Relaxed structures: C2/c Pd5B2(100) on P42/mnm SnO2(100)

3 cells of Pd5B2(100) on 5 of SnO2(100), with [010] along [010]; the film is strained by −2.5% and −4.2% in the plane and +4.8% along its normal. The learned potential PET-MAD placed the film on the substrate, for up to three pairs of terminations. DFT then relaxed up to 6 Å on each side of the interface, with the rest of the substrate held and the rest of the film rigid, and the same atoms of each slab alone.

The interface (24 B, 80 O, 60 Pd and 40 Sn atoms), relaxed in r2SCAN+rVV10:
204
Lattice="0 4.7519 0 -16.0241 0 0 0 0 46.08" pbc="T T F"
O -12.82 1.725 7.07
O -9.615 1.725 7.07
O -6.41 1.725 7.07
O -3.206 1.725 7.07
O -0.001 1.725 7.07
Sn -14.423 2.321 8.104
Sn -11.218 2.321 8.104
Sn -8.013 2.321 8.104
Sn -4.808 2.321 8.104
Sn -1.603 2.321 8.104
O -12.819 3.425 8.963
O -9.614 3.425 8.963
O -6.41 3.425 8.963
O -3.205 3.425 8.963
O 0 3.425 8.963
O -14.423 0.973 9.621
O -11.218 0.973 9.621
O -8.013 0.973 9.621
O -4.809 0.973 9.621
O -1.604 0.973 9.621
Sn -12.821 0.005 10.506
Sn -9.616 0.005 10.506
Sn -6.411 0.005 10.506
Sn -3.206 0.005 10.506
Sn -0.001 0.005 10.506
O -14.423 3.822 11.414
O -11.218 3.822 11.414
O -8.013 3.822 11.414
O -4.809 3.822 11.414
O -1.604 3.822 11.414
O -12.819 1.451 11.965
O -9.614 1.451 11.965
O -6.41 1.451 11.965
O -3.205 1.451 11.965
O 0 1.451 11.965
Sn -14.422 2.376 12.878
Sn -11.217 2.376 12.878
Sn -8.012 2.376 12.878
Sn -4.807 2.376 12.878
Sn -1.602 2.376 12.878
O -12.819 3.3 13.801
O -9.614 3.3 13.801
O -6.41 3.3 13.801
O -3.205 3.3 13.801
O 0 3.3 13.801
O -14.422 0.923 14.33
O -11.217 0.923 14.33
O -8.012 0.923 14.33
O -4.807 0.923 14.33
O -1.602 0.923 14.33
Sn -12.819 0 15.254
Sn -9.614 0 15.254
Sn -6.41 0 15.254
Sn -3.205 0 15.254
Sn 0 0 15.254
O -14.422 3.828 16.177
O -11.217 3.828 16.177
O -8.012 3.828 16.177
O -4.807 3.828 16.177
O -1.602 3.828 16.177
O -12.819 1.452 16.706
O -9.614 1.452 16.706
O -6.41 1.452 16.706
O -3.205 1.452 16.706
O 0 1.452 16.706
Sn -14.422 2.376 17.63
Sn -11.217 2.376 17.63
Sn -8.012 2.376 17.63
Sn -4.807 2.376 17.63
Sn -1.602 2.376 17.63
O -12.819 3.3 18.553
O -9.614 3.3 18.553
O -6.41 3.3 18.553
O -3.205 3.3 18.553
O 0 3.3 18.553
O -14.422 0.923 19.082
O -11.217 0.923 19.082
O -8.012 0.923 19.082
O -4.807 0.923 19.082
O -1.602 0.923 19.082
Sn -12.819 0 20.006
Sn -9.614 0 20.006
Sn -6.41 0 20.006
Sn -3.205 0 20.006
Sn 0 0 20.006
O -14.423 3.828 20.905
O -11.214 3.829 20.929
O -1.602 3.83 20.917
O -8.002 3.843 20.953
O -4.817 3.843 20.952
O -12.818 1.452 21.445
O -9.618 1.463 21.444
O -3.198 1.468 21.442
O -0.004 1.45 21.452
O -6.4 1.481 21.457
Sn -14.424 2.388 22.343
Sn -11.222 2.36 22.375
Sn -8.017 2.371 22.383
Sn -4.787 2.38 22.393
Sn -1.599 2.378 22.367
O -16.02 3.312 23.265
O -12.83 3.303 23.259
O -9.632 3.278 23.312
O -3.174 3.316 23.288
O -6.405 3.194 23.456
O -14.416 0.849 23.724
O -8.019 0.791 23.714
O -4.759 0.803 23.737
O -11.226 0.863 23.83
O -1.601 0.886 23.825
Sn -16.005 0.024 24.723
Sn -6.377 0.079 24.731
Sn -12.861 4.746 24.723
Sn -9.596 4.72 24.79
Sn -3.175 4.72 24.825
O -14.452 3.265 25.493
O -1.429 3.407 25.586
O -4.26 2.989 25.659
O -11.587 3.353 25.666
O -8.682 2.852 25.808
B -14.494 2.662 26.682
B -4.073 2.476 26.85
Pd -7.25 1.162 26.943
B -1.361 3.705 26.904
B -11.664 3.803 26.936
B -9.132 2.494 26.983
Pd -4.584 0.415 27.14
Pd -15.221 0.69 27.129
Pd -12.56 1.109 27.091
Pd -1.936 1.087 27.121
Pd -9.908 0.478 27.319
B -6.412 4.345 27.811
Pd -0.007 2.973 28.291
Pd -13.342 3.504 28.319
Pd -2.731 3.441 28.42
Pd -5.355 2.746 28.524
Pd -10.672 2.837 28.484
Pd -8.036 3.46 28.627
Pd -0.725 0.483 29.598
Pd -3.379 1.119 29.646
Pd -14.084 1.204 29.611
Pd -11.427 0.42 29.661
Pd -6.072 0.381 29.729
Pd -8.735 1.137 29.697
B -15.639 1.692 30.935
B -10.337 1.681 30.943
B -13.012 4.666 30.942
B -4.934 1.72 30.954
Pd -14.873 3.639 31.014
B -7.678 4.611 31.02
B -2.265 4.658 30.954
Pd -12.211 2.744 31.077
Pd -1.492 2.737 31.051
Pd -9.544 3.595 31.143
Pd -4.145 3.619 31.118
Pd -6.826 2.72 31.161
Pd -11.414 0.458 32.432
Pd -6.073 0.458 32.432
Pd -0.731 0.458 32.432
Pd -14.081 1.152 32.432
Pd -8.74 1.152 32.432
Pd -3.398 1.152 32.432
Pd -15.988 2.743 33.753
Pd -10.646 2.743 33.753
Pd -5.305 2.743 33.753
Pd -13.324 3.632 33.751
Pd -7.983 3.632 33.751
Pd -2.641 3.632 33.751
B -12.518 1.715 33.914
B -7.176 1.715 33.914
B -1.835 1.715 33.914
B -15.193 4.663 33.916
B -9.851 4.663 33.916
B -4.51 4.663 33.916
Pd -11.414 0.451 35.208
Pd -6.072 0.451 35.208
Pd -0.731 0.451 35.208
Pd -14.082 1.17 35.207
Pd -8.741 1.17 35.207
Pd -3.399 1.17 35.207
Pd -12.164 2.837 36.272
Pd -6.823 2.837 36.272
Pd -1.481 2.837 36.272
Pd -14.835 3.537 36.275
Pd -9.493 3.537 36.275
Pd -4.152 3.537 36.275
Pd -12.896 0.388 37.717
Pd -7.555 0.388 37.717
Pd -2.213 0.388 37.717
Pd -15.566 1.231 37.717
Pd -10.225 1.231 37.717
Pd -4.883 1.231 37.717
B -13.695 2.352 37.699
B -8.354 2.352 37.699
B -3.012 2.352 37.699
B -11.025 4.019 37.702
B -5.684 4.019 37.702
B -0.342 4.019 37.702
Pd -12.11 2.787 39.025
Pd -6.769 2.787 39.025
Pd -1.428 2.787 39.025
Pd -14.78 3.584 39.026
Pd -9.438 3.584 39.026
Pd -4.097 3.584 39.026

The strained slab of C2/c Pd5B2(100) alone (24 B and 60 Pd atoms), relaxed in r2SCAN+rVV10:
84
Lattice="0 4.7519 0 -16.0241 0 0 0 0 25.6" pbc="T T F"
Pd -15.166 0.25 6.832
Pd -9.825 0.25 6.831
Pd -4.482 0.25 6.834
Pd -12.496 1.382 6.831
Pd -7.154 1.381 6.832
Pd -1.812 1.382 6.833
B -14.376 2.035 7.34
B -9.034 2.035 7.34
B -3.692 2.037 7.338
B -11.705 4.349 7.34
B -6.363 4.348 7.339
B -1.022 4.348 7.339
Pd -10.696 2.776 8.241
Pd -5.354 2.775 8.241
Pd -0.013 2.777 8.242
Pd -13.366 3.607 8.242
Pd -8.025 3.608 8.241
Pd -2.683 3.607 8.243
Pd -11.402 0.394 9.42
Pd -6.061 0.393 9.42
Pd -0.719 0.395 9.421
Pd -14.073 1.237 9.42
Pd -8.731 1.238 9.42
Pd -3.39 1.237 9.421
B -12.953 4.647 10.75
B -7.612 4.647 10.75
B -2.271 4.648 10.749
B -15.623 1.733 10.753
B -10.282 1.733 10.753
B -4.941 1.733 10.753
Pd -12.166 2.723 10.846
Pd -6.824 2.723 10.846
Pd -1.483 2.724 10.846
Pd -14.837 3.658 10.845
Pd -9.496 3.658 10.844
Pd -4.155 3.658 10.845
Pd -11.383 0.467 12.204
Pd -6.041 0.467 12.204
Pd -0.7 0.467 12.204
Pd -14.05 1.161 12.203
Pd -8.708 1.161 12.203
Pd -3.367 1.161 12.203
Pd -15.956 2.752 13.525
Pd -10.615 2.752 13.525
Pd -5.274 2.752 13.525
Pd -13.293 3.641 13.522
Pd -7.951 3.641 13.522
Pd -2.61 3.641 13.522
B -12.486 1.724 13.686
B -7.145 1.724 13.686
B -1.804 1.724 13.686
B -15.161 4.672 13.688
B -9.82 4.672 13.688
B -4.478 4.672 13.688
Pd -11.383 0.461 14.979
Pd -6.041 0.461 14.979
Pd -0.7 0.461 14.979
Pd -14.051 1.18 14.979
Pd -8.71 1.18 14.979
Pd -3.368 1.18 14.979
Pd -12.133 2.846 16.044
Pd -6.791 2.846 16.044
Pd -1.45 2.846 16.044
Pd -14.803 3.546 16.046
Pd -9.462 3.546 16.046
Pd -4.121 3.546 16.046
Pd -12.865 0.397 17.489
Pd -7.524 0.397 17.489
Pd -2.182 0.397 17.489
Pd -15.534 1.241 17.488
Pd -10.193 1.241 17.488
Pd -4.852 1.241 17.488
B -13.664 2.361 17.471
B -8.322 2.361 17.471
B -2.981 2.361 17.471
B -10.994 4.029 17.473
B -5.652 4.029 17.473
B -0.311 4.029 17.473
Pd -12.079 2.796 18.796
Pd -6.738 2.796 18.796
Pd -1.396 2.796 18.796
Pd -14.749 3.594 18.797
Pd -9.407 3.594 18.797
Pd -4.066 3.594 18.797

The interface (24 B, 80 O, 60 Pd and 40 Sn atoms), relaxed in r2SCAN+rVV10:
204
Lattice="0 4.7519 0 -16.0241 0 0 0 0 46.08" pbc="T T F"
O -12.82 1.725 7.082
O -9.615 1.725 7.082
O -6.41 1.725 7.082
O -3.206 1.725 7.082
O -0.001 1.725 7.082
Sn -14.423 2.321 8.116
Sn -11.218 2.321 8.116
Sn -8.013 2.321 8.116
Sn -4.808 2.321 8.116
Sn -1.603 2.321 8.116
O -12.819 3.425 8.975
O -9.614 3.425 8.975
O -6.41 3.425 8.975
O -3.205 3.425 8.975
O 0 3.425 8.975
O -14.423 0.973 9.633
O -11.218 0.973 9.633
O -8.013 0.973 9.633
O -4.809 0.973 9.633
O -1.604 0.973 9.633
Sn -12.821 0.005 10.518
Sn -9.616 0.005 10.518
Sn -6.411 0.005 10.518
Sn -3.206 0.005 10.518
Sn -0.001 0.005 10.518
O -14.423 3.822 11.426
O -11.218 3.822 11.426
O -8.013 3.822 11.426
O -4.809 3.822 11.426
O -1.604 3.822 11.426
O -12.819 1.451 11.977
O -9.614 1.451 11.977
O -6.41 1.451 11.977
O -3.205 1.451 11.977
O 0 1.451 11.977
Sn -14.422 2.376 12.89
Sn -11.217 2.376 12.89
Sn -8.012 2.376 12.89
Sn -4.807 2.376 12.89
Sn -1.602 2.376 12.89
O -12.819 3.3 13.813
O -9.614 3.3 13.813
O -6.41 3.3 13.813
O -3.205 3.3 13.813
O 0 3.3 13.813
O -14.422 0.923 14.342
O -11.217 0.923 14.342
O -8.012 0.923 14.342
O -4.807 0.923 14.342
O -1.602 0.923 14.342
Sn -12.819 0 15.266
Sn -9.614 0 15.266
Sn -6.41 0 15.266
Sn -3.205 0 15.266
Sn 0 0 15.266
O -14.422 3.828 16.189
O -11.217 3.828 16.189
O -8.012 3.828 16.189
O -4.807 3.828 16.189
O -1.602 3.828 16.189
O -12.819 1.452 16.718
O -9.614 1.452 16.718
O -6.41 1.452 16.718
O -3.205 1.452 16.718
O 0 1.452 16.718
Sn -14.422 2.376 17.642
Sn -11.217 2.376 17.642
Sn -8.012 2.376 17.642
Sn -4.807 2.376 17.642
Sn -1.602 2.376 17.642
O -12.819 3.3 18.565
O -9.614 3.3 18.565
O -6.41 3.3 18.565
O -3.205 3.3 18.565
O 0 3.3 18.565
O -14.422 0.923 19.094
O -11.217 0.923 19.094
O -8.012 0.923 19.094
O -4.807 0.923 19.094
O -1.602 0.923 19.094
Sn -12.819 0 20.018
Sn -9.614 0 20.018
Sn -6.41 0 20.018
Sn -3.205 0 20.018
Sn 0 0 20.018
O -14.421 3.815 20.927
O -11.216 3.815 20.934
O -8.011 3.818 20.913
O -4.803 3.817 20.92
O -1.607 3.817 20.914
O -12.812 1.431 21.5
O -9.615 1.429 21.5
O -6.407 1.423 21.502
O -3.203 1.428 21.5
O -0.003 1.421 21.497
Sn -14.418 2.369 22.392
Sn -11.211 2.381 22.418
Sn -8.018 2.391 22.373
Sn -4.8 2.389 22.384
Sn -1.603 2.39 22.376
O -6.408 3.363 23.222
O -0.009 3.35 23.235
O -12.825 3.332 23.289
O -9.598 3.364 23.27
O -3.196 3.365 23.269
O -14.423 0.989 23.93
O -11.214 0.984 23.946
O -8.006 1.042 23.938
O -4.805 1.039 23.938
O -1.595 1.028 23.935
Sn -6.409 4.713 24.719
Sn -0.004 4.718 24.737
Sn -12.825 4.646 24.837
Sn -9.6 4.737 24.81
Sn -3.194 4.727 24.8
O -14.523 3.702 25.636
O -11.15 3.691 25.636
O -4.82 3.803 25.593
O -7.964 3.781 25.665
O -1.582 3.774 25.697
Pd -7.648 1.63 26.872
Pd -2.279 1.685 26.852
Pd -10.306 2.162 26.908
Pd -15.574 2.251 26.929
Pd -12.934 1.524 26.97
Pd -4.969 2.234 26.975
B -0.72 1.102 28.225
B -11.41 1.026 28.322
B -6.092 1.06 28.258
B -3.413 2.782 28.347
Pd -12.186 3.817 28.339
Pd -6.857 3.874 28.306
Pd -1.489 3.914 28.299
Pd -14.851 4.731 28.312
Pd -9.517 4.718 28.302
Pd -4.168 4.735 28.277
B -8.791 2.746 28.358
B -14.098 2.79 28.442
Pd -2.275 1.551 29.649
Pd -12.958 1.53 29.729
Pd -7.613 1.552 29.675
Pd -10.289 2.238 29.737
Pd -4.949 2.246 29.728
Pd -15.655 2.251 29.725
Pd -13.703 3.884 30.801
Pd -8.353 3.898 30.791
Pd -3.003 3.9 30.775
Pd -11.029 4.622 30.81
Pd -5.688 4.632 30.797
Pd -0.348 4.637 30.803
B -4.595 3.341 32.037
B -12.614 0.405 32.083
B -7.262 0.401 32.083
B -1.929 0.396 32.087
B -15.291 3.348 32.068
B -9.934 3.338 32.059
Pd -14.477 1.44 32.282
Pd -9.132 1.434 32.284
Pd -3.792 1.435 32.27
Pd -11.804 2.307 32.296
Pd -6.467 2.31 32.272
Pd -1.131 2.309 32.261
Pd -13.708 3.9 33.575
Pd -8.366 3.9 33.575
Pd -3.025 3.9 33.575
Pd -11.041 4.594 33.576
Pd -5.699 4.594 33.576
Pd -0.358 4.594 33.576
Pd -12.928 1.414 34.911
Pd -7.587 1.414 34.911
Pd -2.246 1.414 34.911
Pd -15.597 2.329 34.912
Pd -10.256 2.329 34.912
Pd -4.915 2.329 34.912
B -14.801 0.401 35.019
B -9.46 0.401 35.019
B -4.119 0.401 35.019
B -12.126 3.34 35.023
B -6.785 3.34 35.023
B -1.444 3.34 35.023
Pd -13.669 3.819 36.343
Pd -8.328 3.819 36.343
Pd -2.987 3.819 36.343
Pd -11 4.68 36.345
Pd -5.659 4.68 36.345
Pd -0.318 4.68 36.345
Pd -14.342 1.442 37.543
Pd -9.001 1.442 37.543
Pd -3.659 1.442 37.543
Pd -11.671 2.307 37.545
Pd -6.33 2.307 37.545
Pd -0.988 2.307 37.545
B -16.001 0.701 38.421
B -10.66 0.701 38.421
B -5.318 0.701 38.421
B -13.332 3.05 38.419
B -7.991 3.05 38.419
B -2.649 3.05 38.419
Pd -12.524 0.072 38.977
Pd -7.183 0.072 38.977
Pd -1.842 0.072 38.977
Pd -15.195 3.678 38.975
Pd -9.854 3.678 38.975
Pd -4.512 3.678 38.975

The strained slab of C2/c Pd5B2(100) alone (24 B and 60 Pd atoms), relaxed in r2SCAN+rVV10:
84
Lattice="0 4.7519 0 -16.0241 0 0 0 0 25.6" pbc="T T F"
Pd -12.965 1.47 6.788
Pd -7.624 1.47 6.788
Pd -2.282 1.47 6.787
Pd -15.636 2.259 6.787
Pd -10.295 2.258 6.787
Pd -4.953 2.258 6.786
B -11.393 1.016 8.108
B -6.052 1.016 8.107
B -0.711 1.016 8.107
B -14.065 2.713 8.107
B -8.723 2.713 8.107
B -3.382 2.713 8.106
Pd -12.186 3.803 8.113
Pd -6.845 3.803 8.113
Pd -1.503 3.803 8.113
Pd -14.857 4.678 8.113
Pd -9.515 4.677 8.113
Pd -4.173 4.677 8.113
Pd -12.927 1.513 9.537
Pd -7.586 1.513 9.537
Pd -2.244 1.513 9.536
Pd -15.598 2.217 9.536
Pd -10.257 2.216 9.536
Pd -4.915 2.216 9.535
Pd -13.668 3.877 10.614
Pd -8.327 3.877 10.614
Pd -2.985 3.877 10.614
Pd -10.997 4.606 10.613
Pd -5.655 4.606 10.613
Pd -0.314 4.606 10.613
B -12.581 0.401 11.884
B -7.239 0.401 11.884
B -1.898 0.4 11.885
B -15.251 3.338 11.891
B -9.909 3.338 11.892
B -4.568 3.338 11.892
Pd -14.449 1.432 12.089
Pd -9.107 1.432 12.089
Pd -3.766 1.432 12.088
Pd -11.777 2.304 12.09
Pd -6.436 2.304 12.09
Pd -1.095 2.305 12.089
Pd -13.673 3.899 13.389
Pd -8.332 3.899 13.389
Pd -2.99 3.899 13.389
Pd -11.006 4.593 13.39
Pd -5.665 4.593 13.39
Pd -0.323 4.593 13.39
Pd -12.894 1.413 14.726
Pd -7.553 1.413 14.726
Pd -2.211 1.413 14.726
Pd -15.563 2.329 14.726
Pd -10.222 2.329 14.726
Pd -4.88 2.329 14.726
B -14.767 0.4 14.833
B -9.425 0.4 14.833
B -4.084 0.4 14.833
B -12.092 3.339 14.837
B -6.75 3.339 14.837
B -1.409 3.339 14.837
Pd -13.635 3.818 16.158
Pd -8.293 3.818 16.158
Pd -2.952 3.818 16.158
Pd -10.966 4.68 16.159
Pd -5.624 4.68 16.159
Pd -0.283 4.68 16.159
Pd -14.307 1.441 17.357
Pd -8.966 1.441 17.357
Pd -3.625 1.441 17.357
Pd -11.636 2.306 17.359
Pd -6.295 2.306 17.359
Pd -0.954 2.306 17.359
B -15.967 0.7 18.235
B -10.625 0.7 18.235
B -5.284 0.7 18.235
B -13.298 3.049 18.233
B -7.956 3.049 18.233
B -2.615 3.049 18.233
Pd -12.49 0.072 18.792
Pd -7.148 0.072 18.792
Pd -1.807 0.072 18.792
Pd -15.16 3.677 18.789
Pd -9.819 3.677 18.789
Pd -4.478 3.677 18.789

The interface (24 B, 80 O, 60 Pd and 40 Sn atoms), relaxed in r2SCAN+rVV10:
204
Lattice="0 4.7519 0 -16.0241 0 0 0 0 46.08" pbc="T T F"
O -12.82 1.725 6.999
O -9.615 1.725 6.999
O -6.41 1.725 6.999
O -3.206 1.725 6.999
O -0.001 1.725 6.999
Sn -14.423 2.321 8.033
Sn -11.218 2.321 8.033
Sn -8.013 2.321 8.033
Sn -4.808 2.321 8.033
Sn -1.603 2.321 8.033
O -12.819 3.425 8.893
O -9.614 3.425 8.893
O -6.41 3.425 8.893
O -3.205 3.425 8.893
O 0 3.425 8.893
O -14.423 0.973 9.55
O -11.218 0.973 9.55
O -8.013 0.973 9.55
O -4.809 0.973 9.55
O -1.604 0.973 9.55
Sn -12.821 0.005 10.435
Sn -9.616 0.005 10.435
Sn -6.411 0.005 10.435
Sn -3.206 0.005 10.435
Sn -0.001 0.005 10.435
O -14.423 3.822 11.343
O -11.218 3.822 11.343
O -8.013 3.822 11.343
O -4.809 3.822 11.343
O -1.604 3.822 11.343
O -12.819 1.451 11.894
O -9.614 1.451 11.894
O -6.41 1.451 11.894
O -3.205 1.451 11.894
O 0 1.451 11.894
Sn -14.422 2.376 12.807
Sn -11.217 2.376 12.807
Sn -8.012 2.376 12.807
Sn -4.807 2.376 12.807
Sn -1.602 2.376 12.807
O -12.819 3.3 13.73
O -9.614 3.3 13.73
O -6.41 3.3 13.73
O -3.205 3.3 13.73
O 0 3.3 13.73
O -14.422 0.923 14.259
O -11.217 0.923 14.259
O -8.012 0.923 14.259
O -4.807 0.923 14.259
O -1.602 0.923 14.259
Sn -12.819 0 15.183
Sn -9.614 0 15.183
Sn -6.41 0 15.183
Sn -3.205 0 15.183
Sn 0 0 15.183
O -14.422 3.828 16.107
O -11.217 3.828 16.107
O -8.012 3.828 16.107
O -4.807 3.828 16.107
O -1.602 3.828 16.107
O -12.819 1.452 16.635
O -9.614 1.452 16.635
O -6.41 1.452 16.635
O -3.205 1.452 16.635
O 0 1.452 16.635
Sn -14.422 2.376 17.559
Sn -11.217 2.376 17.559
Sn -8.012 2.376 17.559
Sn -4.807 2.376 17.559
Sn -1.602 2.376 17.559
O -12.819 3.3 18.482
O -9.614 3.3 18.482
O -6.41 3.3 18.482
O -3.205 3.3 18.482
O 0 3.3 18.482
O -14.422 0.923 19.011
O -11.217 0.923 19.011
O -8.012 0.923 19.011
O -4.807 0.923 19.011
O -1.602 0.923 19.011
Sn -12.819 0 19.935
Sn -9.614 0 19.935
Sn -6.41 0 19.935
Sn -3.205 0 19.935
Sn 0 0 19.935
O -14.425 3.811 20.818
O -11.214 3.811 20.849
O -8.018 3.809 20.841
O -4.799 3.811 20.824
O -1.606 3.812 20.834
O -12.815 1.419 21.419
O -9.623 1.43 21.425
O -6.406 1.416 21.414
O -3.198 1.424 21.423
O -0.011 1.416 21.423
Sn -14.421 2.379 22.27
Sn -11.213 2.383 22.345
Sn -8.021 2.367 22.318
Sn -4.798 2.384 22.288
Sn -1.612 2.396 22.316
O -16.017 3.37 23.128
O -12.848 3.366 23.141
O -6.396 3.352 23.11
O -9.606 3.342 23.237
O -3.212 3.375 23.192
O -11.239 0.997 23.879
O -7.988 0.992 23.86
O -4.816 1.035 23.858
O -1.596 1.048 23.879
O -14.431 1.056 23.863
Sn -16.019 4.708 24.636
Sn -6.39 4.685 24.612
Sn -12.846 4.708 24.667
Sn -9.603 4.665 24.817
Sn -3.218 4.736 24.75
O -11.325 3.696 25.525
O -7.87 3.69 25.549
O -1.574 3.8 25.508
O -14.46 3.783 25.566
O -4.833 3.751 25.586
Pd -14.715 1.756 26.834
Pd -4.075 1.756 26.819
Pd -9.43 1.568 26.936
Pd -6.806 2.352 26.921
Pd -12.042 2.305 26.954
Pd -1.382 2.329 26.973
B -5.617 1.122 28.103
B -0.229 1.077 28.122
B -10.945 1.029 28.201
Pd -12.836 0.025 28.298
Pd -7.484 0.021 28.336
Pd -2.159 0.034 28.296
B -13.6 2.846 28.313
B -2.961 2.867 28.285
B -8.279 2.856 28.365
Pd -15.502 3.939 28.413
Pd -4.829 3.967 28.417
Pd -10.151 3.873 28.451
Pd -14.727 1.591 29.668
Pd -9.377 1.566 29.718
Pd -4.037 1.603 29.66
Pd -12.048 2.243 29.717
Pd -6.682 2.265 29.69
Pd -1.357 2.27 29.703
Pd -13.947 3.863 30.986
Pd -8.594 3.859 30.992
Pd -3.263 3.872 30.989
Pd -11.275 4.739 31.046
Pd -5.928 4.751 31.038
Pd -0.592 4.75 31.037
B -13.153 1.005 31.224
B -7.802 1.002 31.22
B -2.469 1.022 31.201
B -15.825 2.83 31.183
B -10.478 2.829 31.184
B -5.134 2.83 31.183
Pd -14.716 1.584 32.477
Pd -9.375 1.584 32.477
Pd -4.034 1.584 32.477
Pd -12.052 2.284 32.476
Pd -6.71 2.284 32.476
Pd -1.369 2.284 32.476
Pd -15.497 3.959 33.545
Pd -10.156 3.959 33.545
Pd -4.815 3.959 33.545
Pd -12.831 4.659 33.542
Pd -7.49 4.659 33.542
Pd -2.148 4.659 33.542
B -14.374 0.455 34.844
B -9.032 0.455 34.844
B -3.691 0.455 34.844
B -11.703 3.412 34.842
B -6.362 3.412 34.842
B -1.02 3.412 34.842
Pd -10.905 1.497 35.018
Pd -5.564 1.497 35.018
Pd -0.222 1.497 35.018
Pd -13.576 2.37 35.022
Pd -8.235 2.37 35.022
Pd -2.893 2.37 35.022
Pd -15.47 3.969 36.328
Pd -10.128 3.969 36.328
Pd -4.787 3.969 36.328
Pd -12.798 4.65 36.328
Pd -7.457 4.65 36.328
Pd -2.115 4.65 36.328
Pd -14.697 1.514 37.702
Pd -9.356 1.514 37.702
Pd -4.014 1.514 37.702
Pd -12.025 2.356 37.704
Pd -6.684 2.356 37.704
Pd -1.343 2.356 37.704
B -11.197 0.425 37.838
B -5.855 0.425 37.838
B -0.514 0.425 37.838
B -13.867 3.444 37.84
B -8.525 3.444 37.84
B -3.184 3.444 37.84
Pd -15.481 3.88 39.083
Pd -10.139 3.88 39.083
Pd -4.798 3.88 39.083
Pd -12.81 4.742 39.083
Pd -7.469 4.742 39.083
Pd -2.127 4.742 39.083

The strained slab of C2/c Pd5B2(100) alone (24 B and 60 Pd atoms), relaxed in r2SCAN+rVV10:
84
Lattice="0 4.7519 0 -16.0241 0 0 0 0 25.6" pbc="T T F"
Pd -14.7 1.473 6.733
Pd -9.359 1.472 6.733
Pd -4.018 1.472 6.733
Pd -12.03 2.313 6.733
Pd -6.689 2.313 6.733
Pd -1.347 2.312 6.733
B -10.969 1.008 7.961
B -5.627 1.008 7.961
B -0.286 1.008 7.961
B -13.639 2.776 7.963
B -8.298 2.776 7.962
B -2.957 2.776 7.962
Pd -15.48 3.844 8.155
Pd -10.139 3.844 8.156
Pd -4.797 3.844 8.155
Pd -12.81 4.693 8.154
Pd -7.468 4.693 8.155
Pd -2.127 4.693 8.155
Pd -14.718 1.555 9.486
Pd -9.376 1.555 9.486
Pd -4.035 1.555 9.486
Pd -12.047 2.228 9.486
Pd -6.705 2.229 9.486
Pd -1.364 2.229 9.486
Pd -13.929 3.83 10.805
Pd -8.588 3.83 10.805
Pd -3.246 3.83 10.805
Pd -11.257 4.706 10.808
Pd -5.916 4.706 10.808
Pd -0.575 4.706 10.808
B -13.137 0.991 10.969
B -7.795 0.991 10.968
B -2.454 0.992 10.968
B -15.808 2.791 10.97
B -10.467 2.791 10.969
B -5.126 2.791 10.97
Pd -14.694 1.543 12.268
Pd -9.352 1.543 12.268
Pd -4.011 1.543 12.268
Pd -12.029 2.244 12.267
Pd -6.688 2.244 12.267
Pd -1.347 2.244 12.267
Pd -15.475 3.918 13.336
Pd -10.133 3.918 13.336
Pd -4.792 3.918 13.336
Pd -12.809 4.619 13.333
Pd -7.467 4.619 13.333
Pd -2.126 4.619 13.333
B -14.351 0.414 14.635
B -9.01 0.414 14.635
B -3.668 0.414 14.635
B -11.68 3.372 14.633
B -6.339 3.372 14.633
B -0.998 3.372 14.633
Pd -10.883 1.456 14.808
Pd -5.541 1.456 14.808
Pd -0.2 1.456 14.808
Pd -13.553 2.329 14.812
Pd -8.212 2.329 14.812
Pd -2.871 2.329 14.812
Pd -15.447 3.929 16.119
Pd -10.106 3.929 16.119
Pd -4.764 3.929 16.119
Pd -12.775 4.609 16.119
Pd -7.434 4.609 16.119
Pd -2.093 4.609 16.119
Pd -14.675 1.473 17.493
Pd -9.333 1.473 17.493
Pd -3.992 1.473 17.493
Pd -12.003 2.315 17.495
Pd -6.661 2.315 17.495
Pd -1.32 2.315 17.495
B -11.174 0.385 17.629
B -5.833 0.385 17.629
B -0.491 0.385 17.629
B -13.844 3.404 17.631
B -8.503 3.404 17.631
B -3.161 3.404 17.631
Pd -15.458 3.839 18.874
Pd -10.117 3.839 18.874
Pd -4.775 3.839 18.874
Pd -12.788 4.701 18.874
Pd -7.446 4.701 18.874
Pd -2.105 4.701 18.874
